Relaxed structures from a DFT study of cyclo[CH2CH2CH2CHCH] adsorbed on Al/Sc-terminated Al3Sc(111)

They can include metastable forms and reference structures, such as a clean host or a free molecule. Learned potentials proposed many of the starting structures, and made any amorphous part.

A slab (Al48C5H8Sc16), relaxed in rev-vdW-DF2 with the first 32 atoms held:
77
Lattice="11.5808 0 0 -5.7904 10.0292 0 0 0 25" pbc="T T F"
Sc 0 0 6
Al 2.895 0 6
Sc 5.79 0 6
Al 8.686 0 6
Al -1.448 2.507 6
Al 1.448 2.507 6
Al 4.343 2.507 6
Al 7.238 2.507 6
Sc -2.895 5.015 6
Al 0 5.015 6
Sc 2.895 5.015 6
Al 5.79 5.015 6
Al -4.343 7.522 6
Al -1.448 7.522 6
Al 1.448 7.522 6
Al 4.343 7.522 6
Al 1.448 0.836 8.364
Al 4.343 0.836 8.364
Al 7.238 0.836 8.364
Al 10.133 0.836 8.364
Sc 0 3.343 8.364
Al 2.895 3.343 8.364
Sc 5.79 3.343 8.364
Al 8.686 3.343 8.364
Al -1.448 5.85 8.364
Al 1.448 5.85 8.364
Al 4.343 5.85 8.364
Al 7.238 5.85 8.364
Sc -2.895 8.358 8.364
Al 0 8.358 8.364
Sc 2.895 8.358 8.364
Al 5.79 8.358 8.364
Al -0.025 1.69 10.732
Al 5.801 1.689 10.729
Sc 8.677 1.667 10.739
Al -1.433 4.173 10.743
Al 7.217 4.175 10.745
Sc -0.019 6.711 10.685
Sc 5.797 6.71 10.689
Al -4.321 9.196 10.749
Sc 2.889 1.706 10.826
Al 1.409 4.176 10.822
Al 4.369 4.176 10.81
Al -2.898 6.74 10.755
Al 2.888 6.666 10.811
Al -1.48 9.198 10.761
Al 1.479 9.161 10.76
Al 4.296 9.162 10.755
Sc -2.888 5.019 13.032
Sc 0.014 10.018 13.036
Sc 5.765 10.001 13.018
Al -0.075 5.061 13.114
Al 5.891 5.053 13.097
Al 7.245 2.508 13.23
Al 10.124 2.5 13.231
Al 1.465 7.511 13.232
Al 4.327 7.525 13.176
Al -2.903 9.988 13.211
Al 2.886 9.966 13.24
Al 1.263 2.513 13.268
Al 4.512 2.542 13.256
Sc 2.921 4.841 13.288
Al -4.325 7.539 13.262
Al -1.46 7.535 13.254
C 3.642 3.475 15.042
C 2.159 3.097 15.098
H 3.413 5.718 15.208
H 2.086 2.025 15.356
H 4.295 2.753 15.567
H 0.817 4.728 15.758
C 3.717 4.805 15.807
C 1.486 3.963 16.191
H 4.731 5.046 16.155
H 0.865 3.359 16.87
C 2.659 4.65 16.913
H 2.381 5.612 17.372
H 3.062 3.997 17.704

A slab (Al48C5H8Sc16), relaxed in rev-vdW-DF2 with the first 32 atoms held:
77
Lattice="11.5808 0 0 -5.7904 10.0292 0 0 0 25" pbc="T T F"
Sc 0 0 6
Al 2.895 0 6
Sc 5.79 0 6
Al 8.686 0 6
Al -1.448 2.507 6
Al 1.448 2.507 6
Al 4.343 2.507 6
Al 7.238 2.507 6
Sc -2.895 5.015 6
Al 0 5.015 6
Sc 2.895 5.015 6
Al 5.79 5.015 6
Al -4.343 7.522 6
Al -1.448 7.522 6
Al 1.448 7.522 6
Al 4.343 7.522 6
Al 1.448 0.836 8.364
Al 4.343 0.836 8.364
Al 7.238 0.836 8.364
Al 10.133 0.836 8.364
Sc 0 3.343 8.364
Al 2.895 3.343 8.364
Sc 5.79 3.343 8.364
Al 8.686 3.343 8.364
Al -1.448 5.85 8.364
Al 1.448 5.85 8.364
Al 4.343 5.85 8.364
Al 7.238 5.85 8.364
Sc -2.895 8.358 8.364
Al 0 8.358 8.364
Sc 2.895 8.358 8.364
Al 5.79 8.358 8.364
Sc 2.893 1.675 10.733
Sc 8.68 1.675 10.72
Al 1.42 4.182 10.736
Al -2.89 6.69 10.735
Sc -0.013 6.694 10.728
Al 2.878 6.709 10.736
Sc 5.786 6.686 10.733
Al -1.448 9.187 10.735
Al -0.006 1.664 10.78
Al 5.788 1.702 10.762
Al -1.402 4.144 10.766
Al 4.375 4.16 10.769
Al 7.21 4.166 10.762
Al 1.501 9.172 10.766
Al 4.347 9.202 10.78
Al -4.284 9.159 10.858
Sc 5.819 0.003 13.029
Sc 2.878 5.025 13.039
Sc 8.697 4.988 13.029
Al 1.389 2.648 13.069
Al 4.192 7.502 13.069
Al -1.507 7.556 13.19
Sc -5.696 9.975 13.212
Al 2.992 0.087 13.276
Al -1.427 2.514 13.258
Al 4.38 2.521 13.261
Al 7.242 2.505 13.265
Al -0.022 5.019 13.265
Al 5.797 4.976 13.261
Al 7.211 7.395 13.276
Al 1.432 7.539 13.265
Al 2.9 10.008 13.258
C -4.871 8.592 14.956
C -4.083 9.953 14.956
H 1.004 0.777 15.14
H 5.62 8.776 15.14
H -3.517 7.186 15.974
H -2.191 9.481 15.976
C -4.379 7.832 16.217
C -3.181 9.905 16.218
H 2.779 0.88 16.632
H 6.415 7.183 16.629
C -3.918 8.947 17.165
H -4.791 9.452 17.611
H -3.281 8.579 17.983

A slab (Al48C5H8Sc16), relaxed in rev-vdW-DF2 with the first 32 atoms held:
77
Lattice="11.5808 0 0 -5.7904 10.0292 0 0 0 25" pbc="T T F"
Sc 0 0 6
Al 2.895 0 6
Sc 5.79 0 6
Al 8.686 0 6
Al -1.448 2.507 6
Al 1.448 2.507 6
Al 4.343 2.507 6
Al 7.238 2.507 6
Sc -2.895 5.015 6
Al 0 5.015 6
Sc 2.895 5.015 6
Al 5.79 5.015 6
Al -4.343 7.522 6
Al -1.448 7.522 6
Al 1.448 7.522 6
Al 4.343 7.522 6
Al 1.448 0.836 8.364
Al 4.343 0.836 8.364
Al 7.238 0.836 8.364
Al 10.133 0.836 8.364
Sc 0 3.343 8.364
Al 2.895 3.343 8.364
Sc 5.79 3.343 8.364
Al 8.686 3.343 8.364
Al -1.448 5.85 8.364
Al 1.448 5.85 8.364
Al 4.343 5.85 8.364
Al 7.238 5.85 8.364
Sc -2.895 8.358 8.364
Al 0 8.358 8.364
Sc 2.895 8.358 8.364
Al 5.79 8.358 8.364
Sc 2.891 1.67 10.711
Sc 8.68 1.675 10.716
Sc -0.006 6.689 10.714
Sc 5.789 6.69 10.713
Al -0.005 1.709 10.77
Al 5.786 1.71 10.77
Al -1.427 4.165 10.765
Al 1.431 4.173 10.789
Al 4.346 4.178 10.785
Al 7.203 4.163 10.771
Al -2.898 6.722 10.769
Al 2.892 6.703 10.79
Al -4.321 9.18 10.765
Al -1.482 9.177 10.77
Al 1.471 9.181 10.765
Al 4.307 9.178 10.771
Sc -0.002 0.002 13.055
Sc 5.786 0.003 13.056
Sc 8.682 5.016 13.057
Al -1.436 2.523 13.248
Al 1.413 2.502 13.199
Al 4.376 2.514 13.185
Al -0.026 4.978 13.196
Sc 2.89 5.013 13.207
Al 5.797 4.984 13.2
Al -4.327 7.54 13.245
Al 1.463 7.567 13.194
Al 4.329 7.556 13.209
Al -2.904 10.004 13.243
Al 2.888 10.014 13.245
Al 7.225 2.516 13.264
Al -1.462 7.529 13.262
H 1.544 5.868 15.843
H 2.945 2.198 15.864
H 4.135 5.944 15.851
C 2.188 5.017 16.077
C 3.541 5.057 16.081
H 0.831 3.286 16.165
H 4.993 3.405 16.166
C 1.673 3.745 16.707
C 4.126 3.815 16.709
C 2.926 2.844 16.76
H 2.944 2.184 17.637
H 1.301 3.983 17.722
H 4.484 4.072 17.724

A slab (Al48C5H8Sc16), relaxed in rev-vdW-DF2 with the first 32 atoms held:
77
Lattice="11.5808 0 0 -5.7904 10.0292 0 0 0 25" pbc="T T F"
Sc 0 0 6
Al 2.895 0 6
Sc 5.79 0 6
Al 8.686 0 6
Al -1.448 2.507 6
Al 1.448 2.507 6
Al 4.343 2.507 6
Al 7.238 2.507 6
Sc -2.895 5.015 6
Al 0 5.015 6
Sc 2.895 5.015 6
Al 5.79 5.015 6
Al -4.343 7.522 6
Al -1.448 7.522 6
Al 1.448 7.522 6
Al 4.343 7.522 6
Al 1.448 0.836 8.364
Al 4.343 0.836 8.364
Al 7.238 0.836 8.364
Al 10.133 0.836 8.364
Sc 0 3.343 8.364
Al 2.895 3.343 8.364
Sc 5.79 3.343 8.364
Al 8.686 3.343 8.364
Al -1.448 5.85 8.364
Al 1.448 5.85 8.364
Al 4.343 5.85 8.364
Al 7.238 5.85 8.364
Sc -2.895 8.358 8.364
Al 0 8.358 8.364
Sc 2.895 8.358 8.364
Al 5.79 8.358 8.364
Sc 2.901 1.695 10.688
Sc 8.667 1.696 10.685
Al 4.364 4.181 10.748
Al -2.884 6.703 10.73
Sc -0.009 6.681 10.739
Al 2.869 6.704 10.732
Al -1.469 9.19 10.745
Al 1.462 9.187 10.744
Al -0.008 1.651 10.811
Al 5.787 1.726 10.755
Al -1.416 4.146 10.76
Al 1.4 4.147 10.755
Al 7.205 4.183 10.761
Sc 5.785 6.72 10.826
Al -4.317 9.19 10.81
Al 4.304 9.191 10.822
Sc 5.797 0.004 13.033
Sc -2.882 5.003 13.036
Sc 2.869 4.986 13.018
Al 2.994 0.04 13.098
Al 8.611 0.046 13.115
Al -1.431 2.496 13.232
Al 1.431 2.51 13.177
Al -0.01 4.951 13.24
Al 5.782 4.973 13.21
Al -1.441 7.522 13.231
Al 1.437 7.514 13.232
Al 4.361 2.524 13.262
Al 7.226 2.52 13.254
Al 4.157 7.528 13.266
Al -4.173 7.557 13.258
Sc 5.815 9.856 13.288
C 6.534 8.49 15.044
C 5.053 8.105 15.097
H 0.507 0.703 15.21
H 4.988 7.03 15.346
H -4.392 7.77 15.57
H 3.692 9.716 15.765
C -4.98 9.82 15.81
H 1.823 0.035 16.161
C 4.375 8.96 16.195
H 3.766 8.345 16.875
C 5.542 9.66 16.913
H 11.046 0.592 17.368
H 5.949 9.014 17.708

A slab (Al48C5H8Sc16), relaxed in rev-vdW-DF2 with the first 32 atoms held:
77
Lattice="11.5808 0 0 -5.7904 10.0292 0 0 0 25" pbc="T T F"
Sc 0 0 6
Al 2.895 0 6
Sc 5.79 0 6
Al 8.686 0 6
Al -1.448 2.507 6
Al 1.448 2.507 6
Al 4.343 2.507 6
Al 7.238 2.507 6
Sc -2.895 5.015 6
Al 0 5.015 6
Sc 2.895 5.015 6
Al 5.79 5.015 6
Al -4.343 7.522 6
Al -1.448 7.522 6
Al 1.448 7.522 6
Al 4.343 7.522 6
Al 1.448 0.836 8.364
Al 4.343 0.836 8.364
Al 7.238 0.836 8.364
Al 10.133 0.836 8.364
Sc 0 3.343 8.364
Al 2.895 3.343 8.364
Sc 5.79 3.343 8.364
Al 8.686 3.343 8.364
Al -1.448 5.85 8.364
Al 1.448 5.85 8.364
Al 4.343 5.85 8.364
Al 7.238 5.85 8.364
Sc -2.895 8.358 8.364
Al 0 8.358 8.364
Sc 2.895 8.358 8.364
Al 5.79 8.358 8.364
Sc 2.894 1.675 10.713
Sc 8.68 1.674 10.714
Sc -0.005 6.69 10.716
Sc 5.787 6.685 10.711
Al -0.003 1.688 10.791
Al 5.788 1.707 10.769
Al -1.423 4.166 10.766
Al 1.413 4.164 10.771
Al 4.365 4.165 10.765
Al 7.205 4.163 10.769
Al -2.898 6.724 10.769
Al 2.891 6.724 10.771
Al -4.34 9.192 10.784
Al -1.482 9.177 10.771
Al 1.469 9.18 10.765
Al 4.327 9.188 10.791
Sc 5.788 0.001 13.057
Sc 2.895 5.016 13.056
Sc 8.683 5.017 13.056
Al -1.431 2.549 13.2
Al 1.435 2.542 13.207
Al 4.359 2.525 13.246
Al -0.006 4.998 13.245
Al 5.782 4.989 13.243
Al -4.307 7.527 13.183
Al 1.461 7.537 13.248
Al 4.31 7.517 13.204
Al -2.887 9.998 13.199
Al 2.871 9.993 13.199
Sc 5.789 10.026 13.21
Al 7.224 2.514 13.261
Al -1.46 7.53 13.264
H 10.237 0.765 15.855
H 1.239 0.993 15.853
H 6.06 7.212 15.873
C 0.699 0.073 16.086
C 5.14 9.983 16.087
H 3.888 8.175 16.181
H -3.546 8.538 16.162
C 4.704 8.683 16.72
C -4.432 8.897 16.71
C 6.008 7.857 16.768
H 6.069 7.2 17.646
H 4.323 8.899 17.736
H -4.083 9.174 17.724
